Relaxed structures from a DFT study of an adlayer of atomic H on Ni/Si-terminated NiSi(111)

They can include metastable forms and reference structures, such as a clean host or a free molecule. Learned potentials proposed many of the starting structures, and made any amorphous part.

A slab (H27Ni42Si48), relaxed in rev-vdW-DF2 with the first 51 atoms held:
117
Lattice="12.2077 0 0 -3.6401 9.4845 0 0 0 22.5" pbc="T T F"
Si 10.925 0.632 6
Si 5.643 3.794 6
Si 0.36 6.955 6
Ni 10.224 2.833 6.214
Ni 4.942 5.995 6.214
Ni -0.341 9.156 6.214
Si 5.426 0.475 6.349
Si 0.144 3.637 6.349
Si 7.069 6.798 6.349
Si 1.746 1.488 6.425
Si 8.671 4.65 6.425
Si 3.389 7.811 6.425
Ni 3.874 2.291 6.56
Ni -1.409 5.453 6.56
Ni 5.516 8.614 6.56
Si 8.455 1.331 6.774
Si 3.172 4.492 6.774
Si -2.11 7.654 6.774
Ni 6.365 2.25 7.511
Ni 1.083 5.412 7.511
Ni 8.008 8.573 7.511
Ni -0.119 1.743 7.78
Ni 6.806 4.905 7.78
Ni 1.523 8.066 7.78
Si 9.998 2.662 8.517
Si 4.716 5.824 8.517
Si -0.567 8.985 8.517
Ni 2.372 1.702 8.731
Ni 9.297 4.863 8.731
Ni 4.015 8.025 8.731
Si 6.102 0.357 8.942
Si 4.499 2.505 8.866
Si 0.82 3.518 8.942
Si -0.783 5.667 8.866
Si 7.745 6.68 8.942
Si 6.142 8.828 8.866
Ni 8.229 1.16 9.077
Ni 2.947 4.321 9.077
Ni -2.336 7.483 9.077
Si 0.603 0.2 9.291
Si 7.528 3.361 9.291
Si 2.246 6.522 9.291
Ni 10.721 1.119 10.028
Ni 5.438 4.28 10.028
Ni 0.156 7.441 10.028
Ni 4.236 0.612 10.297
Ni -1.046 3.773 10.297
Ni 5.879 6.934 10.297
Si 2.147 1.531 11.033
Si 9.072 4.692 11.033
Si 3.789 7.854 11.033
Ni 1.439 3.722 11.134
Ni 6.78 0.554 11.152
Ni 8.342 6.89 11.236
Si 8.908 1.389 11.434
Si 3.55 4.535 11.373
Si -1.719 7.713 11.371
Si 6.81 8.71 11.395
Si 5.239 2.382 11.454
Ni 7.357 3.13 11.544
Si -0.088 5.532 11.513
Ni 2.008 6.343 11.618
Ni -3.269 9.483 11.567
Si -0.257 2.287 11.828
Si 6.645 5.341 11.795
Si 1.297 8.562 11.782
Ni 9.838 3.107 12.625
Ni 2.752 0.018 12.702
Ni 3.382 2.602 12.727
Ni 4.394 6.286 12.679
Ni -2.008 5.862 12.815
Ni 5.011 8.97 12.772
H 9.382 4.591 13.309
Si 6.503 0.519 13.372
H 2.476 1.425 13.457
Ni 7.382 8.619 13.647
H 2.366 3.552 13.712
Si 0.682 0.467 13.876
Ni 5.614 2.508 13.876
Ni 0.448 5.997 13.912
Si 4.298 4.363 13.974
Ni 6.411 5.044 14.045
Si 8.265 6.493 14.008
Si -1.169 7.647 14.011
Ni -0.445 2.493 14.12
Si 2.641 6.606 14.112
H 8.779 8.14 14.062
Ni 1.099 8.552 14.074
H 4.184 9.439 14.102
H 8.768 2.911 14.192
Si 10.04 1.074 14.282
Si 5.671 7.223 14.348
H 0.962 2.159 14.529
Si -1.291 4.508 14.473
H 2.586 8.347 14.451
Si 3.973 1.166 14.651
Si 1.177 4.013 14.683
H 7.801 4.737 14.719
Si 7.421 3.124 14.915
H 0.498 7.291 14.906
H 7.115 9.146 15.073
H 1.075 0.204 15.305
H 3.641 4.487 15.314
H 9.043 1.092 15.4
H 11.076 2.003 15.43
H 5.178 2.161 15.368
H 0.093 5.587 15.358
H 5.843 5.569 15.381
H -1.674 7.776 15.419
H 8.622 6.484 15.477
H 0.878 9.288 15.489
H 2.968 6.521 15.583
H 2.935 1.497 15.678
H 10.145 4.699 15.742
H 5.182 7.689 15.688
H 1.623 3.905 16.107
H 7.606 2.94 16.392

A slab (H27Ni42Si48), relaxed in rev-vdW-DF2 with the first 51 atoms held:
117
Lattice="12.2077 0 0 -3.6401 9.4845 0 0 0 22.5" pbc="T T F"
Si 10.925 0.632 6
Si 5.643 3.794 6
Si 0.36 6.955 6
Ni 10.224 2.833 6.214
Ni 4.942 5.995 6.214
Ni -0.341 9.156 6.214
Si 5.426 0.475 6.349
Si 0.144 3.637 6.349
Si 7.069 6.798 6.349
Si 1.746 1.488 6.425
Si 8.671 4.65 6.425
Si 3.389 7.811 6.425
Ni 3.874 2.291 6.56
Ni -1.409 5.453 6.56
Ni 5.516 8.614 6.56
Si 8.455 1.331 6.774
Si 3.172 4.492 6.774
Si -2.11 7.654 6.774
Ni 6.365 2.25 7.511
Ni 1.083 5.412 7.511
Ni 8.008 8.573 7.511
Ni -0.119 1.743 7.78
Ni 6.806 4.905 7.78
Ni 1.523 8.066 7.78
Si 9.998 2.662 8.517
Si 4.716 5.824 8.517
Si -0.567 8.985 8.517
Ni 2.372 1.702 8.731
Ni 9.297 4.863 8.731
Ni 4.015 8.025 8.731
Si 6.102 0.357 8.942
Si 4.499 2.505 8.866
Si 0.82 3.518 8.942
Si -0.783 5.667 8.866
Si 7.745 6.68 8.942
Si 6.142 8.828 8.866
Ni 8.229 1.16 9.077
Ni 2.947 4.321 9.077
Ni -2.336 7.483 9.077
Si 0.603 0.2 9.291
Si 7.528 3.361 9.291
Si 2.246 6.522 9.291
Ni 10.721 1.119 10.028
Ni 5.438 4.28 10.028
Ni 0.156 7.441 10.028
Ni 4.236 0.612 10.297
Ni -1.046 3.773 10.297
Ni 5.879 6.934 10.297
Si 2.147 1.531 11.033
Si 9.072 4.692 11.033
Si 3.789 7.854 11.033
Ni 6.768 0.541 11.164
Ni 1.458 3.705 11.166
Si 8.899 1.429 11.379
Si 3.59 4.474 11.399
Si 0 5.522 11.389
Ni 8.322 6.897 11.375
Si -1.712 7.691 11.368
Si 6.812 8.721 11.376
Si 5.2 2.382 11.458
Ni 7.332 3.137 11.642
Ni 2.098 6.301 11.632
Ni -3.246 9.458 11.58
Si 1.297 8.522 11.793
Si -0.269 2.271 11.857
Si 6.589 5.362 11.863
Ni 4.506 6.304 12.522
Ni -1.864 5.753 12.648
Ni -0.899 9.465 12.651
Ni 3.348 2.581 12.766
Ni 9.675 3.122 12.787
Ni 5.041 9.053 12.793
H 8.281 7.051 12.989
H 4.121 7.69 13.259
Si 6.436 0.466 13.388
H 2.491 1.358 13.477
H 9.463 4.673 13.549
Ni 7.451 8.432 13.62
Ni 0.532 5.867 13.666
Ni 5.633 2.528 13.81
Si 0.631 0.398 13.898
H 2.299 3.253 13.877
Si -1.013 7.519 13.912
H 7.906 0.284 14.044
Si 2.758 5.895 14.043
Ni -0.526 2.373 14.136
Si 7.737 3.229 14.125
Ni 1.012 8.594 14.063
Si 9.98 0.996 14.237
Ni 6.22 5.111 14.185
Si 5.543 7.313 14.29
Si -1.204 4.514 14.444
H 2.521 8.696 14.488
Si 4.013 1.182 14.632
H 7.708 4.879 14.623
H 0.825 2.14 14.734
Si 1.138 3.953 14.702
Si 4.212 4.166 14.688
H 0.588 7.088 14.758
H 8.211 8.53 14.949
H 1.295 0.202 15.238
Si 7.668 6.748 15.242
H 2.975 6.81 15.219
H -1.722 7.645 15.217
H 5.47 2.023 15.294
H 9.066 6.287 15.331
H 9.204 0.845 15.513
H 11.057 1.977 15.47
H 8.22 2.894 15.515
H 0.738 9.206 15.492
H 5.505 5.006 15.562
H 4.934 7.73 15.591
H 3.058 1.563 15.713
H -1.793 4.831 15.781
H 3.775 3.638 16.026
H 1.46 3.9 16.163
H 7.206 6.982 16.649

A slab (H27Ni42Si48), relaxed in rev-vdW-DF2 with the first 51 atoms held:
117
Lattice="12.2077 0 0 -3.6401 9.4845 0 0 0 22.5" pbc="T T F"
Si 10.925 0.632 6
Si 5.643 3.794 6
Si 0.36 6.955 6
Ni 10.224 2.833 6.214
Ni 4.942 5.995 6.214
Ni -0.341 9.156 6.214
Si 5.426 0.475 6.349
Si 0.144 3.637 6.349
Si 7.069 6.798 6.349
Si 1.746 1.488 6.425
Si 8.671 4.65 6.425
Si 3.389 7.811 6.425
Ni 3.874 2.291 6.56
Ni -1.409 5.453 6.56
Ni 5.516 8.614 6.56
Si 8.455 1.331 6.774
Si 3.172 4.492 6.774
Si -2.11 7.654 6.774
Ni 6.365 2.25 7.511
Ni 1.083 5.412 7.511
Ni 8.008 8.573 7.511
Ni -0.119 1.743 7.78
Ni 6.806 4.905 7.78
Ni 1.523 8.066 7.78
Si 9.998 2.662 8.517
Si 4.716 5.824 8.517
Si -0.567 8.985 8.517
Ni 2.372 1.702 8.731
Ni 9.297 4.863 8.731
Ni 4.015 8.025 8.731
Si 6.102 0.357 8.942
Si 4.499 2.505 8.866
Si 0.82 3.518 8.942
Si -0.783 5.667 8.866
Si 7.745 6.68 8.942
Si 6.142 8.828 8.866
Ni 8.229 1.16 9.077
Ni 2.947 4.321 9.077
Ni -2.336 7.483 9.077
Si 0.603 0.2 9.291
Si 7.528 3.361 9.291
Si 2.246 6.522 9.291
Ni 10.721 1.119 10.028
Ni 5.438 4.28 10.028
Ni 0.156 7.441 10.028
Ni 4.236 0.612 10.297
Ni -1.046 3.773 10.297
Ni 5.879 6.934 10.297
Si 2.147 1.531 11.033
Si 9.072 4.692 11.033
Si 3.789 7.854 11.033
Ni 6.771 0.547 11.135
Ni 1.434 3.726 11.139
Ni 8.35 6.879 11.241
Si 8.897 1.35 11.384
Si 5.212 2.389 11.423
Si 3.549 4.528 11.377
Si -1.714 7.732 11.363
Si 6.828 8.707 11.412
Si -0.091 5.545 11.53
Ni 0.371 0.019 11.578
Ni 7.351 3.126 11.636
Ni 2.024 6.34 11.608
Si -0.273 2.304 11.84
Si 6.619 5.362 11.755
Si 1.288 8.549 11.786
Ni 2.774 0.035 12.689
Ni 9.709 3.028 12.745
Ni 3.395 2.628 12.756
Ni -1.999 5.905 12.818
Ni 4.356 6.244 12.768
Ni 5.024 8.963 12.794
Si 6.485 0.481 13.341
H 9.45 4.566 13.353
H 2.564 1.419 13.518
H 4.328 7.63 13.582
H 2.414 3.607 13.74
Ni 7.418 8.692 13.671
Ni 5.713 2.531 13.765
Si 0.735 0.511 13.877
Ni 6.422 5.04 13.985
Ni 0.368 6.019 13.961
Si 8.304 6.535 14
Si -1.184 7.702 14.019
H 7.844 0.095 14.108
Ni -0.432 2.543 14.119
Si 4.342 4.333 14.129
H 8.809 8.207 14.119
Ni 1.121 8.549 14.095
Si 7.827 3.112 14.152
Si 2.544 6.481 14.197
Si 10.054 1.136 14.344
H 1.013 2.212 14.382
Si 5.866 7.2 14.378
Si -1.332 4.527 14.521
H 7.844 4.768 14.55
H 2.593 8.247 14.463
Si 4.126 1.227 14.655
Si 1.179 4.051 14.685
H 0.483 7.317 14.942
H 7.156 9.196 15.095
H 1.146 0.308 15.313
H 5.447 2.154 15.301
H 5.879 5.097 15.403
H -0.065 5.615 15.399
H -1.686 7.831 15.429
H 9.102 1.068 15.49
H 11.126 2.03 15.452
H 3.717 4.335 15.486
H 8.596 6.498 15.484
H 0.947 9.313 15.494
H 8.17 2.894 15.599
H 3.14 1.622 15.712
H 2.938 6.458 15.655
H 5.298 7.542 15.719
H 10.066 4.672 15.767
H 1.6 3.928 16.116

A slab (H27Ni42Si48), relaxed in rev-vdW-DF2 with the first 51 atoms held:
117
Lattice="12.2077 0 0 -3.6401 9.4845 0 0 0 22.5" pbc="T T F"
Si 10.925 0.632 6
Si 5.643 3.794 6
Si 0.36 6.955 6
Ni 10.224 2.833 6.214
Ni 4.942 5.995 6.214
Ni -0.341 9.156 6.214
Si 5.426 0.475 6.349
Si 0.144 3.637 6.349
Si 7.069 6.798 6.349
Si 1.746 1.488 6.425
Si 8.671 4.65 6.425
Si 3.389 7.811 6.425
Ni 3.874 2.291 6.56
Ni -1.409 5.453 6.56
Ni 5.516 8.614 6.56
Si 8.455 1.331 6.774
Si 3.172 4.492 6.774
Si -2.11 7.654 6.774
Ni 6.365 2.25 7.511
Ni 1.083 5.412 7.511
Ni 8.008 8.573 7.511
Ni -0.119 1.743 7.78
Ni 6.806 4.905 7.78
Ni 1.523 8.066 7.78
Si 9.998 2.662 8.517
Si 4.716 5.824 8.517
Si -0.567 8.985 8.517
Ni 2.372 1.702 8.731
Ni 9.297 4.863 8.731
Ni 4.015 8.025 8.731
Si 6.102 0.357 8.942
Si 4.499 2.505 8.866
Si 0.82 3.518 8.942
Si -0.783 5.667 8.866
Si 7.745 6.68 8.942
Si 6.142 8.828 8.866
Ni 8.229 1.16 9.077
Ni 2.947 4.321 9.077
Ni -2.336 7.483 9.077
Si 0.603 0.2 9.291
Si 7.528 3.361 9.291
Si 2.246 6.522 9.291
Ni 10.721 1.119 10.028
Ni 5.438 4.28 10.028
Ni 0.156 7.441 10.028
Ni 4.236 0.612 10.297
Ni -1.046 3.773 10.297
Ni 5.879 6.934 10.297
Si 2.147 1.531 11.033
Si 9.072 4.692 11.033
Si 3.789 7.854 11.033
Ni 6.776 0.539 11.167
Ni 1.455 3.714 11.163
Ni 8.345 6.897 11.217
Si 8.904 1.434 11.4
Si 5.197 2.386 11.445
Si 3.591 4.489 11.395
Si -0.007 5.528 11.392
Si -1.721 7.719 11.359
Si 6.794 8.739 11.37
Ni 7.326 3.134 11.616
Ni 2.102 6.31 11.63
Ni -3.266 9.482 11.6
Si -0.296 2.28 11.849
Si 6.626 5.363 11.847
Si 1.294 8.525 11.801
Ni 4.518 6.309 12.544
Ni -1.864 5.782 12.649
H 7.926 7.335 12.736
Ni -0.905 9.48 12.682
Ni 3.354 2.596 12.762
Ni 9.672 3.106 12.843
Ni 5.026 9.017 12.805
H 4.162 7.667 13.35
Si 6.459 0.455 13.394
H 2.489 1.373 13.487
Ni 0.533 5.917 13.655
Ni 7.399 8.58 13.653
Ni 5.645 2.524 13.79
H 2.231 3.224 13.846
H 9.109 4.074 13.939
Si -0.989 7.543 13.923
Si 0.724 0.301 13.974
Si 2.741 5.911 14.045
H 9.222 6.096 13.991
H 7.932 0.268 14.061
Ni -0.481 2.373 14.119
Ni 1.024 8.603 14.081
Si 7.714 3.172 14.245
Ni 6.261 5.091 14.152
Si 9.975 1.046 14.322
Si 5.643 7.293 14.33
Si -1.187 4.479 14.377
H 2.529 8.718 14.518
Si 4.011 1.195 14.631
H 0.864 1.864 14.599
Si 4.222 4.18 14.616
Si 1.143 3.987 14.693
Si 7.971 6.645 14.718
H 0.624 7.093 14.782
H 7.596 4.848 14.92
H 7.423 9.119 15.063
H 2.986 6.794 15.242
H -1.728 7.552 15.221
H 5.441 2.037 15.283
H -2.469 9.464 15.377
H 11.062 2.059 15.471
H 5.477 5.062 15.499
H 0.734 9.222 15.501
H 9.166 0.907 15.573
H 8.089 2.784 15.648
H 3.056 1.583 15.71
H -1.782 4.84 15.709
H 5.074 7.684 15.656
H 3.795 3.675 15.967
H 1.502 3.87 16.141
H 8.287 6.747 16.182
